Relaxed structures from a DFT study of Pd at the Σ5 (310)[001] symmetric tilt grain boundary in fcc Cu

They can include metastable forms and reference structures, such as a clean host or a free molecule. Learned potentials proposed many of the starting structures, and made any amorphous part.

A periodic cell (Cu159Pd), relaxed in r2SCAN with the first 24 atoms held:
160
Lattice="7.1513 5.6536 0 -7.1513 5.6536 0 0 0 23.2678" pbc="T T T"
Cu 0.894 0.896 0
Cu -4.469 4.713 0
Cu -0.894 4.713 0
Cu 2.682 4.714 0
Cu -2.682 6.549 0
Cu 0.894 6.549 0
Cu 4.47 6.549 0
Cu -0.894 10.367 0
Cu -2.681 3.13 1.147
Cu 0.894 3.131 1.147
Cu -2.682 8.784 1.147
Cu 0.894 8.784 1.147
Cu -0.894 1.404 1.563
Cu -4.469 7.059 1.563
Cu -0.894 7.058 1.563
Cu 2.682 7.058 1.563
Cu -0.894 1.404 21.704
Cu -4.469 7.059 21.704
Cu -0.894 7.058 21.704
Cu 2.682 7.058 21.704
Cu -2.681 3.13 22.12
Cu 0.894 3.131 22.12
Cu -2.682 8.784 22.12
Cu 0.894 8.784 22.12
Cu -6.257 5.358 2.099
Cu -2.682 5.358 2.099
Cu 0.894 5.358 2.099
Cu 4.47 5.357 2.099
Cu -4.469 3.697 2.704
Cu -0.893 3.697 2.705
Cu 2.682 3.698 2.706
Cu -0.893 9.351 2.705
Cu 0.895 1.958 3.289
Cu -2.681 7.611 3.29
Cu 0.894 7.611 3.289
Cu 4.47 7.611 3.289
Cu -4.468 5.935 3.828
Cu -0.893 5.935 3.828
Cu 2.682 5.936 3.827
Cu 6.259 5.936 3.827
Cu -2.681 4.244 4.389
Cu 0.894 4.245 4.391
Cu 4.471 4.244 4.39
Cu 0.896 9.898 4.39
Cu -0.892 2.546 4.97
Cu 2.684 2.545 4.971
Cu -0.892 8.199 4.971
Cu 2.684 8.2 4.97
Cu 0.897 0.847 5.536
Cu -2.681 6.499 5.538
Cu 0.894 6.501 5.537
Cu 4.471 6.501 5.536
Cu -4.464 4.814 6.093
Cu -0.894 4.813 6.093
Cu 2.685 4.814 6.089
Cu -0.891 10.467 6.089
Cu -2.68 3.116 6.659
Cu 0.894 3.114 6.655
Cu -2.679 8.766 6.659
Cu 0.897 8.768 6.655
Cu -0.894 1.416 7.236
Cu -4.463 7.07 7.24
Cu -0.895 7.069 7.241
Cu 2.688 7.069 7.236
Cu -6.251 5.38 7.794
Cu -2.68 5.382 7.81
Cu 0.893 5.38 7.795
Cu 4.473 5.378 7.801
Cu -4.462 3.702 8.341
Cu -0.894 3.702 8.341
Cu 2.688 3.703 8.332
Cu -0.892 9.357 8.332
Cu 0.896 1.961 8.914
Cu -2.678 7.623 8.938
Cu 0.9 7.613 8.915
Cu 4.473 7.617 8.928
Cu -4.471 5.958 9.538
Cu -0.887 5.957 9.538
Cu 2.687 5.951 9.522
Cu 6.262 5.951 9.521
Cu 0.899 4.259 10.048
Cu 0.898 9.912 10.047
Cu -2.678 4.246 10.073
Cu 4.474 4.259 10.078
Cu -0.88 2.515 10.484
Cu 2.659 2.553 10.481
Cu -0.862 8.207 10.481
Cu 2.676 8.169 10.485
Cu 0.909 0.945 11.632
Cu -4.492 4.726 11.631
Cu -0.862 4.724 11.632
Cu 2.674 4.782 11.632
Pd -2.677 6.631 11.635
Cu 0.887 6.598 11.635
Cu 4.474 6.604 11.631
Cu -0.876 10.436 11.631
Cu -0.879 2.517 12.783
Cu 2.659 2.556 12.787
Cu -0.861 8.209 12.786
Cu 2.677 8.171 12.783
Cu -2.677 4.248 13.191
Cu 0.899 4.261 13.217
Cu 4.475 4.259 13.186
Cu 0.899 9.913 13.216
Cu -4.47 5.958 13.728
Cu -0.886 5.958 13.728
Cu 2.687 5.952 13.744
Cu 6.261 5.951 13.743
Cu -2.677 7.624 14.327
Cu 4.475 7.618 14.337
Cu 0.896 1.962 14.351
Cu 0.901 7.615 14.351
Cu -4.462 3.703 14.926
Cu -0.894 3.703 14.925
Cu 2.687 3.705 14.934
Cu -0.892 9.358 14.934
Cu -6.25 5.381 15.47
Cu -2.678 5.383 15.455
Cu 0.894 5.381 15.471
Cu 4.474 5.379 15.464
Cu -0.894 1.416 16.03
Cu -4.462 7.07 16.025
Cu -0.895 7.07 16.025
Cu 2.688 7.07 16.03
Cu -2.679 3.117 16.608
Cu 0.896 3.115 16.611
Cu -2.679 8.767 16.606
Cu 0.898 8.769 16.611
Cu -4.465 4.814 17.174
Cu -0.895 4.814 17.175
Cu 2.684 4.815 17.179
Cu -0.892 10.469 17.178
Cu 0.898 0.848 17.729
Cu -2.679 6.5 17.727
Cu 0.896 6.501 17.729
Cu 4.472 6.501 17.729
Cu -0.893 2.546 18.297
Cu 2.684 2.546 18.296
Cu -0.893 8.199 18.296
Cu 2.684 8.2 18.297
Cu -2.68 4.244 18.878
Cu 0.895 4.245 18.876
Cu 4.471 4.245 18.876
Cu 0.896 9.899 18.876
Cu -4.468 5.935 19.439
Cu -0.894 5.935 19.439
Cu 2.683 5.936 19.44
Cu 6.259 5.936 19.44
Cu 0.895 1.958 19.977
Cu -2.681 7.612 19.976
Cu 0.895 7.611 19.977
Cu 4.471 7.611 19.977
Cu -4.47 3.697 20.563
Cu -0.893 3.697 20.563
Cu 2.682 3.697 20.562
Cu -0.893 9.351 20.562
Cu -6.256 5.359 21.168
Cu -2.681 5.359 21.168
Cu 0.895 5.358 21.167
Cu 4.471 5.358 21.167

A periodic cell (Cu159Pd), relaxed in r2SCAN with the first 24 atoms held:
160
Lattice="7.1513 5.6536 0 -7.1513 5.6536 0 0 0 23.2678" pbc="T T T"
Cu 0.894 0.896 0
Cu -4.469 4.713 0
Cu -0.894 4.713 0
Cu 2.682 4.714 0
Cu -2.682 6.549 0
Cu 0.894 6.549 0
Cu 4.47 6.549 0
Cu -0.894 10.367 0
Cu -2.681 3.13 1.147
Cu 0.894 3.131 1.147
Cu -2.682 8.784 1.147
Cu 0.894 8.784 1.147
Cu -0.894 1.404 1.563
Cu -4.469 7.059 1.563
Cu -0.894 7.058 1.563
Cu 2.682 7.058 1.563
Cu -0.894 1.404 21.704
Cu -4.469 7.059 21.704
Cu -0.894 7.058 21.704
Cu 2.682 7.058 21.704
Cu -2.681 3.13 22.12
Cu 0.894 3.131 22.12
Cu -2.682 8.784 22.12
Cu 0.894 8.784 22.12
Cu -6.255 5.358 2.095
Cu -2.679 5.357 2.098
Cu 0.892 5.358 2.098
Cu 4.468 5.358 2.095
Cu -4.467 3.699 2.703
Cu -0.893 3.696 2.705
Cu 2.679 3.699 2.704
Cu -0.893 9.356 2.699
Cu 0.893 1.956 3.287
Cu -2.681 7.612 3.285
Cu 0.895 7.612 3.285
Cu 4.47 7.61 3.287
Cu -4.466 5.936 3.823
Cu -0.893 5.935 3.828
Cu 2.68 5.936 3.824
Cu 6.258 5.937 3.824
Cu -2.677 4.243 4.39
Cu 0.89 4.242 4.391
Cu 4.467 4.249 4.382
Cu 0.899 9.903 4.381
Cu -0.892 2.543 4.973
Cu 2.681 2.547 4.965
Cu -0.891 8.209 4.956
Cu 2.686 8.201 4.965
Cu 0.899 0.847 5.533
Cu -2.679 6.503 5.53
Cu 0.893 6.503 5.53
Cu 4.467 6.5 5.533
Cu -4.456 4.816 6.087
Cu -0.892 4.811 6.097
Cu 2.674 4.815 6.087
Cu -0.891 10.474 6.081
Cu -2.686 8.781 6.638
Cu 0.902 8.782 6.638
Cu -2.68 3.108 6.66
Cu 0.895 3.108 6.659
Cu -0.891 1.407 7.239
Cu -4.46 7.073 7.234
Cu -0.89 7.093 7.202
Cu 2.679 7.071 7.234
Cu -6.237 5.382 7.792
Cu -2.677 5.379 7.796
Cu 0.893 5.377 7.797
Cu 4.456 5.38 7.793
Cu -4.457 3.707 8.34
Cu -0.891 3.661 8.34
Cu 2.678 3.707 8.341
Cu -0.889 9.378 8.317
Cu 0.917 1.942 8.937
Cu 4.454 7.595 8.937
Cu -2.681 7.677 8.895
Cu 0.904 7.674 8.895
Cu 6.262 5.949 9.508
Cu -4.419 5.96 9.535
Cu 2.64 5.958 9.536
Pd -0.89 5.984 9.597
Cu -2.692 4.195 10.088
Cu 0.912 4.194 10.09
Cu 4.462 4.304 10.067
Cu 0.913 9.958 10.065
Cu -0.89 2.487 10.494
Cu 2.723 2.526 10.496
Cu 2.651 8.18 10.497
Cu -0.886 8.3 10.498
Cu 0.933 0.962 11.632
Cu -4.454 4.767 11.643
Cu 2.678 4.768 11.644
Cu 4.441 6.614 11.634
Cu -0.887 10.482 11.645
Cu -0.89 4.673 11.693
Cu -2.657 6.596 11.69
Cu 0.88 6.595 11.686
Cu -0.889 2.482 12.797
Cu 2.693 2.529 12.792
Cu -0.888 8.196 12.789
Cu 2.681 8.18 12.792
Cu -2.686 4.234 13.227
Cu 0.907 4.236 13.226
Cu 4.476 4.259 13.201
Cu 0.9 9.912 13.202
Cu -4.46 5.952 13.746
Cu -0.89 5.954 13.738
Cu 2.681 5.951 13.746
Cu 6.262 5.939 13.775
Cu -2.672 7.614 14.348
Cu 0.895 7.614 14.348
Cu 0.905 1.952 14.355
Cu 4.469 7.605 14.355
Cu -4.47 3.696 14.938
Cu -0.889 3.694 14.929
Cu 2.691 3.697 14.937
Cu -0.89 9.348 14.939
Cu -6.25 5.372 15.476
Cu -2.676 5.374 15.473
Cu 0.896 5.374 15.473
Cu 4.47 5.371 15.476
Cu -0.89 1.414 16.04
Cu -4.462 7.065 16.037
Cu -0.89 7.064 16.035
Cu 2.683 7.065 16.037
Cu -2.678 3.11 16.614
Cu 0.898 3.11 16.614
Cu -2.677 8.763 16.617
Cu 0.896 8.763 16.617
Cu -4.466 4.809 17.183
Cu -0.891 4.807 17.18
Cu 2.683 4.81 17.183
Cu -0.891 10.464 17.183
Cu 0.898 0.843 17.735
Cu -2.677 6.496 17.734
Cu 0.896 6.496 17.734
Cu 4.472 6.497 17.735
Cu -0.892 2.543 18.302
Cu 2.684 2.543 18.302
Cu -0.892 8.197 18.301
Cu 2.683 8.197 18.302
Cu -2.68 4.241 18.881
Cu 0.895 4.241 18.881
Cu 4.471 4.242 18.882
Cu 0.896 9.896 18.882
Cu -4.467 5.933 19.443
Cu -0.893 5.932 19.442
Cu 2.682 5.933 19.443
Cu 6.259 5.933 19.443
Cu 0.896 1.956 19.98
Cu -2.68 7.609 19.98
Cu 0.894 7.609 19.98
Cu 4.471 7.609 19.98
Cu -4.469 3.697 20.566
Cu -0.893 3.697 20.565
Cu 2.682 3.697 20.565
Cu -0.894 9.35 20.565
Cu -6.256 5.358 21.17
Cu -2.68 5.357 21.17
Cu 0.895 5.357 21.169
Cu 4.471 5.358 21.17

A periodic cell (Cu159Pd), relaxed in r2SCAN with the first 24 atoms held:
160
Lattice="7.1513 5.6536 0 -7.1513 5.6536 0 0 0 23.2678" pbc="T T T"
Cu 0.894 0.896 0
Cu -4.469 4.713 0
Cu -0.894 4.713 0
Cu 2.682 4.714 0
Cu -2.682 6.549 0
Cu 0.894 6.549 0
Cu 4.47 6.549 0
Cu -0.894 10.367 0
Cu -2.681 3.13 1.147
Cu 0.894 3.131 1.147
Cu -2.682 8.784 1.147
Cu 0.894 8.784 1.147
Cu -0.894 1.404 1.563
Cu -4.469 7.059 1.563
Cu -0.894 7.058 1.563
Cu 2.682 7.058 1.563
Cu -0.894 1.404 21.704
Cu -4.469 7.059 21.704
Cu -0.894 7.058 21.704
Cu 2.682 7.058 21.704
Cu -2.681 3.13 22.12
Cu 0.894 3.131 22.12
Cu -2.682 8.784 22.12
Cu 0.894 8.784 22.12
Cu -6.257 5.355 2.096
Cu -2.682 5.355 2.096
Cu 0.895 5.356 2.097
Cu 4.47 5.355 2.099
Cu -4.469 3.694 2.702
Cu -0.893 3.694 2.702
Cu 2.682 3.693 2.704
Cu -0.893 9.346 2.704
Cu 0.894 1.952 3.287
Cu -2.681 7.605 3.286
Cu 0.894 7.606 3.288
Cu 4.471 7.604 3.287
Cu -4.468 5.929 3.823
Cu -0.894 5.929 3.824
Cu 2.683 5.927 3.824
Cu 6.259 5.927 3.824
Cu -2.681 4.236 4.385
Cu 0.893 4.236 4.384
Cu 4.471 4.233 4.388
Cu 0.896 9.89 4.385
Cu -0.895 2.534 4.963
Cu 2.684 2.536 4.968
Cu -0.893 8.19 4.968
Cu 2.687 8.188 4.963
Cu 0.896 0.835 5.531
Cu -2.681 6.491 5.532
Cu 0.894 6.489 5.53
Cu 4.471 6.485 5.533
Cu -4.461 4.799 6.084
Cu -0.898 4.799 6.083
Cu 2.685 4.799 6.084
Cu -0.892 10.452 6.085
Cu 0.889 3.1 6.643
Cu 0.903 8.753 6.643
Cu -2.68 3.096 6.654
Cu -2.681 8.754 6.661
Cu -0.896 1.398 7.228
Cu -4.462 7.054 7.231
Cu -0.896 7.054 7.23
Cu 2.691 7.051 7.228
Cu -6.246 5.36 7.783
Cu -2.679 5.365 7.799
Cu 0.888 5.361 7.782
Cu 4.473 5.363 7.798
Cu -4.454 3.679 8.335
Cu -0.902 3.679 8.333
Cu 2.666 3.676 8.32
Cu -0.871 9.328 8.322
Cu 0.889 1.948 8.897
Cu -2.679 7.586 8.94
Cu 0.907 7.601 8.897
Cu 4.474 7.59 8.936
Cu -4.47 5.935 9.519
Cu -0.886 5.934 9.518
Cu 2.645 5.953 9.517
Cu 6.304 5.953 9.519
Cu 0.883 4.235 10.037
Cu 0.914 9.886 10.038
Cu -2.677 4.241 10.075
Pd 4.474 4.24 10.152
Cu -0.883 2.513 10.491
Cu 2.623 2.49 10.491
Cu -0.828 8.141 10.492
Cu 2.681 8.166 10.492
Cu -4.477 4.766 11.63
Cu -0.876 4.766 11.63
Cu -2.677 6.606 11.63
Cu 0.924 0.975 11.679
Cu 2.585 4.801 11.665
Cu 0.873 6.63 11.684
Cu 4.476 6.606 11.675
Cu -0.786 10.451 11.665
Cu -0.891 2.54 12.788
Cu 2.698 2.563 12.783
Cu -0.9 8.217 12.785
Cu 2.689 8.195 12.79
Cu -2.676 4.268 13.191
Cu 0.872 4.264 13.245
Cu 4.475 4.3 13.161
Cu 0.927 9.918 13.245
Cu -4.45 5.977 13.731
Cu -0.905 5.978 13.731
Cu 2.675 5.972 13.757
Cu 6.272 5.971 13.755
Cu 0.907 1.976 14.343
Cu -2.677 7.647 14.345
Cu 0.89 7.63 14.345
Cu 4.475 7.626 14.346
Cu -4.452 3.714 14.938
Cu -0.903 3.714 14.937
Cu 2.691 3.721 14.93
Cu -0.895 9.375 14.931
Cu -6.244 5.394 15.479
Cu -2.678 5.394 15.466
Cu 0.889 5.394 15.478
Cu 4.474 5.389 15.464
Cu -0.888 1.427 16.033
Cu -4.461 7.084 16.03
Cu -0.895 7.084 16.03
Cu 2.684 7.081 16.034
Cu -2.678 3.123 16.617
Cu 0.897 3.125 16.609
Cu -2.678 8.781 16.615
Cu 0.897 8.779 16.609
Cu -4.464 4.824 17.183
Cu -0.895 4.824 17.182
Cu 2.683 4.824 17.179
Cu -0.891 10.477 17.179
Cu 0.899 0.857 17.733
Cu -2.679 6.509 17.732
Cu 0.895 6.51 17.732
Cu 4.473 6.507 17.73
Cu -0.891 2.553 18.3
Cu 2.683 2.554 18.298
Cu -0.892 8.208 18.299
Cu 2.683 8.207 18.3
Cu -2.68 4.25 18.882
Cu 0.895 4.251 18.879
Cu 4.471 4.251 18.88
Cu 0.896 9.905 18.879
Cu -4.468 5.941 19.443
Cu -0.893 5.941 19.442
Cu 2.682 5.941 19.44
Cu 6.259 5.941 19.441
Cu 0.895 1.962 19.979
Cu -2.68 7.616 19.978
Cu 0.895 7.616 19.979
Cu 4.47 7.614 19.978
Cu -4.47 3.701 20.566
Cu -0.893 3.701 20.565
Cu 2.682 3.701 20.564
Cu -0.893 9.355 20.565
Cu -6.256 5.36 21.169
Cu -2.68 5.36 21.169
Cu 0.895 5.36 21.168
Cu 4.47 5.36 21.168

A periodic cell (Cu159Pd), relaxed in r2SCAN with the first 24 atoms held:
160
Lattice="7.1513 5.6536 0 -7.1513 5.6536 0 0 0 23.2678" pbc="T T T"
Cu 0.894 0.896 0
Cu -4.469 4.713 0
Cu -0.894 4.713 0
Cu 2.682 4.714 0
Cu -2.682 6.549 0
Cu 0.894 6.549 0
Cu 4.47 6.549 0
Cu -0.894 10.367 0
Cu -2.681 3.13 1.147
Cu 0.894 3.131 1.147
Cu -2.682 8.784 1.147
Cu 0.894 8.784 1.147
Cu -0.894 1.404 1.563
Cu -4.469 7.059 1.563
Cu -0.894 7.058 1.563
Cu 2.682 7.058 1.563
Cu -0.894 1.404 21.704
Cu -4.469 7.059 21.704
Cu -0.894 7.058 21.704
Cu 2.682 7.058 21.704
Cu -2.681 3.13 22.12
Cu 0.894 3.131 22.12
Cu -2.682 8.784 22.12
Cu 0.894 8.784 22.12
Cu -6.256 5.356 2.094
Cu -2.68 5.356 2.097
Cu 0.892 5.357 2.097
Cu 4.469 5.356 2.094
Cu -4.468 3.696 2.7
Cu -0.894 3.695 2.705
Cu 2.68 3.696 2.7
Cu -0.893 9.349 2.704
Cu 0.894 1.954 3.285
Cu -2.681 7.609 3.288
Cu 0.893 7.608 3.288
Cu 4.471 7.607 3.285
Cu -4.467 5.931 3.823
Cu -0.893 5.932 3.827
Cu 2.681 5.931 3.823
Cu 6.259 5.936 3.816
Cu -2.68 4.237 4.386
Cu 0.893 4.237 4.386
Cu 4.467 4.243 4.38
Cu 0.898 9.895 4.38
Cu -0.892 2.536 4.972
Cu 2.68 2.541 4.961
Cu -0.893 8.197 4.971
Cu 2.688 8.194 4.961
Cu 0.901 0.846 5.531
Cu -2.682 6.49 5.531
Cu 0.896 6.49 5.53
Cu 4.466 6.499 5.531
Cu -4.463 4.808 6.088
Cu -0.892 4.798 6.087
Cu 2.681 4.808 6.087
Cu -0.891 10.484 6.052
Cu -2.704 8.756 6.631
Cu 0.92 8.754 6.631
Cu -2.684 3.106 6.658
Cu 0.9 3.107 6.658
Cu -0.89 1.41 7.244
Cu -0.891 7.027 7.224
Cu -4.462 7.07 7.239
Cu 2.681 7.069 7.24
Cu -6.224 5.404 7.797
Cu -2.689 5.366 7.802
Cu 0.907 5.366 7.801
Cu 4.446 5.405 7.796
Cu -4.476 3.696 8.349
Cu -0.889 3.699 8.338
Cu 2.697 3.698 8.348
Pd -0.89 9.352 8.353
Cu 0.899 1.974 8.928
Cu 4.475 7.628 8.93
Cu -2.697 7.585 8.951
Cu 0.916 7.583 8.953
Cu -0.89 5.941 9.522
Cu -4.474 5.954 9.546
Cu 2.695 5.954 9.545
Cu 6.264 5.992 9.568
Cu -2.679 4.264 10.07
Cu 0.901 4.266 10.069
Cu 4.453 4.258 10.113
Cu 0.922 9.908 10.114
Cu 2.672 2.53 10.502
Cu -0.887 2.554 10.497
Cu -0.891 8.131 10.544
Cu 2.702 8.182 10.503
Cu -0.888 4.784 11.639
Cu -0.887 10.407 11.644
Cu 0.893 0.946 11.653
Cu -4.449 4.77 11.653
Cu 2.672 4.771 11.652
Cu -2.686 6.608 11.675
Cu 0.906 6.609 11.673
Cu 4.481 6.601 11.658
Cu -0.889 2.536 12.79
Cu 2.681 2.534 12.796
Cu -0.888 8.189 12.821
Cu 2.693 8.188 12.796
Cu -2.668 4.258 13.214
Cu 0.892 4.258 13.214
Cu 4.471 4.259 13.206
Cu 0.904 9.913 13.208
Cu 2.685 5.959 13.749
Cu 6.262 5.957 13.738
Cu -4.464 5.959 13.75
Cu -0.89 5.959 13.752
Cu 0.896 1.964 14.351
Cu -2.683 7.622 14.355
Cu 0.905 7.622 14.355
Cu 4.478 7.618 14.351
Cu -4.462 3.707 14.938
Cu -0.89 3.703 14.939
Cu 2.683 3.706 14.937
Cu -0.889 9.365 14.942
Cu -6.252 5.381 15.473
Cu -2.676 5.382 15.475
Cu 0.898 5.382 15.475
Cu 4.473 5.38 15.472
Cu -0.89 1.415 16.034
Cu -4.468 7.072 16.037
Cu -0.89 7.075 16.035
Cu 2.688 7.072 16.037
Cu -2.677 3.117 16.617
Cu 0.896 3.116 16.617
Cu -2.68 8.771 16.616
Cu 0.899 8.771 16.617
Cu -4.466 4.816 17.183
Cu -0.891 4.817 17.183
Cu 2.683 4.816 17.183
Cu -0.892 10.47 17.184
Cu 0.896 0.848 17.735
Cu -2.679 6.503 17.734
Cu 0.897 6.503 17.734
Cu 4.473 6.502 17.734
Cu -0.892 2.547 18.301
Cu 2.683 2.548 18.302
Cu -0.892 8.202 18.301
Cu 2.684 8.202 18.302
Cu -2.68 4.246 18.882
Cu 0.895 4.246 18.882
Cu 4.471 4.246 18.882
Cu 0.896 9.9 18.882
Cu -4.468 5.936 19.444
Cu -0.892 5.937 19.443
Cu 2.683 5.936 19.443
Cu 6.258 5.936 19.444
Cu 0.895 1.958 19.98
Cu -2.68 7.612 19.98
Cu 0.895 7.612 19.98
Cu 4.471 7.612 19.98
Cu -4.469 3.699 20.566
Cu -0.894 3.699 20.565
Cu 2.682 3.699 20.566
Cu -0.894 9.352 20.566
Cu -6.256 5.359 21.17
Cu -2.68 5.359 21.17
Cu 0.895 5.359 21.17
Cu 4.47 5.358 21.17

A periodic cell (Cu159Pd), relaxed in r2SCAN with the first 24 atoms held:
160
Lattice="7.1513 5.6536 0 -7.1513 5.6536 0 0 0 23.2678" pbc="T T T"
Cu 0.894 0.896 0
Cu -4.469 4.713 0
Cu -0.894 4.713 0
Cu 2.682 4.714 0
Cu -2.682 6.549 0
Cu 0.894 6.549 0
Cu 4.47 6.549 0
Cu -0.894 10.367 0
Cu -2.681 3.13 1.147
Cu 0.894 3.131 1.147
Cu -2.682 8.784 1.147
Cu 0.894 8.784 1.147
Cu -0.894 1.404 1.563
Cu -4.469 7.059 1.563
Cu -0.894 7.058 1.563
Cu 2.682 7.058 1.563
Cu -0.894 1.404 21.704
Cu -4.469 7.059 21.704
Cu -0.894 7.058 21.704
Cu 2.682 7.058 21.704
Cu -2.681 3.13 22.12
Cu 0.894 3.131 22.12
Cu -2.682 8.784 22.12
Cu 0.894 8.784 22.12
Cu -6.257 5.357 2.097
Cu -2.682 5.357 2.096
Cu 0.893 5.357 2.098
Cu 4.47 5.357 2.098
Cu -4.468 3.697 2.703
Cu -0.895 3.697 2.703
Cu 2.682 3.696 2.7
Cu -0.893 9.349 2.699
Cu 0.892 1.955 3.285
Cu -2.682 7.608 3.288
Cu 0.896 7.608 3.285
Cu 4.47 7.608 3.288
Cu -4.469 5.933 3.825
Cu -0.893 5.933 3.825
Cu 2.685 5.93 3.824
Cu 6.256 5.93 3.823
Cu -2.681 4.243 4.387
Cu 0.896 4.24 4.383
Cu 4.471 4.238 4.386
Cu 0.893 9.893 4.384
Cu -0.896 2.539 4.964
Cu 2.683 2.543 4.962
Cu -0.891 8.196 4.962
Cu 2.687 8.193 4.964
Cu 0.888 0.841 5.527
Cu -2.682 6.498 5.536
Cu 0.902 6.495 5.527
Cu 4.471 6.491 5.536
Cu -4.47 4.806 6.082
Cu -0.889 4.805 6.081
Cu 2.687 4.807 6.087
Cu -0.894 10.461 6.088
Cu 0.89 3.111 6.646
Cu -2.68 8.771 6.648
Cu 0.901 8.764 6.647
Cu -2.681 3.104 6.652
Cu -0.897 1.409 7.235
Cu -4.491 7.059 7.212
Cu -0.868 7.057 7.212
Cu 2.692 7.061 7.236
Cu -2.68 5.344 7.782
Cu -6.262 5.375 7.791
Cu 0.904 5.374 7.791
Cu 4.473 5.372 7.813
Cu -4.467 3.697 8.336
Cu -0.889 3.697 8.336
Cu 2.665 3.715 8.345
Cu -0.868 9.367 8.345
Cu 0.884 1.967 8.906
Cu 0.912 7.618 8.907
Cu 4.474 7.62 8.93
Pd -2.678 7.599 8.983
Cu -4.525 5.938 9.54
Cu -0.832 5.936 9.539
Cu 2.684 5.961 9.539
Cu 6.266 5.961 9.539
Cu -2.677 4.276 10.064
Cu 0.893 4.261 10.071
Cu 4.476 4.283 10.106
Cu 0.904 9.913 10.069
Cu -0.888 2.537 10.491
Cu 2.596 2.538 10.529
Cu -0.798 8.189 10.529
Cu 2.685 8.19 10.491
Cu -4.463 4.769 11.643
Cu -0.891 4.77 11.644
Cu 2.676 4.772 11.647
Cu 4.475 6.598 11.631
Cu -0.876 10.424 11.647
Cu 0.886 0.949 11.676
Cu -2.678 6.609 11.663
Cu 0.912 6.604 11.678
Cu -0.898 2.532 12.788
Cu 2.695 2.536 12.81
Cu -0.897 8.189 12.81
Cu 2.696 8.185 12.788
Cu -2.677 4.258 13.208
Cu 0.896 4.255 13.21
Cu 4.476 4.264 13.207
Cu 0.903 9.907 13.211
Cu -4.465 5.955 13.747
Cu -0.891 5.956 13.747
Cu 2.687 5.958 13.748
Cu 6.261 5.958 13.747
Cu 0.896 1.964 14.348
Cu 0.902 7.617 14.348
Cu -2.677 7.618 14.36
Cu 4.474 7.617 14.353
Cu -4.464 3.702 14.935
Cu -0.891 3.702 14.935
Cu 2.687 3.708 14.941
Cu -0.891 9.361 14.941
Cu -6.252 5.379 15.473
Cu -2.678 5.378 15.474
Cu 0.897 5.38 15.473
Cu 4.474 5.38 15.476
Cu -0.89 1.415 16.036
Cu -4.468 7.07 16.035
Cu -0.889 7.071 16.035
Cu 2.685 7.069 16.036
Cu -2.678 3.115 16.616
Cu 0.896 3.115 16.614
Cu -2.678 8.77 16.62
Cu 0.898 8.768 16.614
Cu -4.467 4.814 17.182
Cu -0.891 4.814 17.182
Cu 2.683 4.815 17.185
Cu -0.891 10.468 17.185
Cu 0.897 0.847 17.735
Cu -2.679 6.501 17.733
Cu 0.897 6.501 17.735
Cu 4.473 6.501 17.735
Cu -0.892 2.546 18.301
Cu 2.683 2.546 18.301
Cu -0.891 8.2 18.301
Cu 2.684 8.2 18.301
Cu -2.68 4.245 18.881
Cu 0.894 4.245 18.881
Cu 4.471 4.245 18.883
Cu 0.896 9.898 18.881
Cu -4.468 5.936 19.443
Cu -0.893 5.936 19.443
Cu 2.683 5.936 19.444
Cu 6.259 5.936 19.444
Cu 0.895 1.958 19.98
Cu -2.681 7.612 19.979
Cu 0.895 7.612 19.98
Cu 4.471 7.612 19.98
Cu -4.469 3.698 20.565
Cu -0.894 3.698 20.565
Cu 2.681 3.698 20.565
Cu -0.893 9.352 20.566
Cu -6.256 5.359 21.17
Cu -2.68 5.359 21.169
Cu 0.895 5.359 21.169
Cu 4.471 5.358 21.17
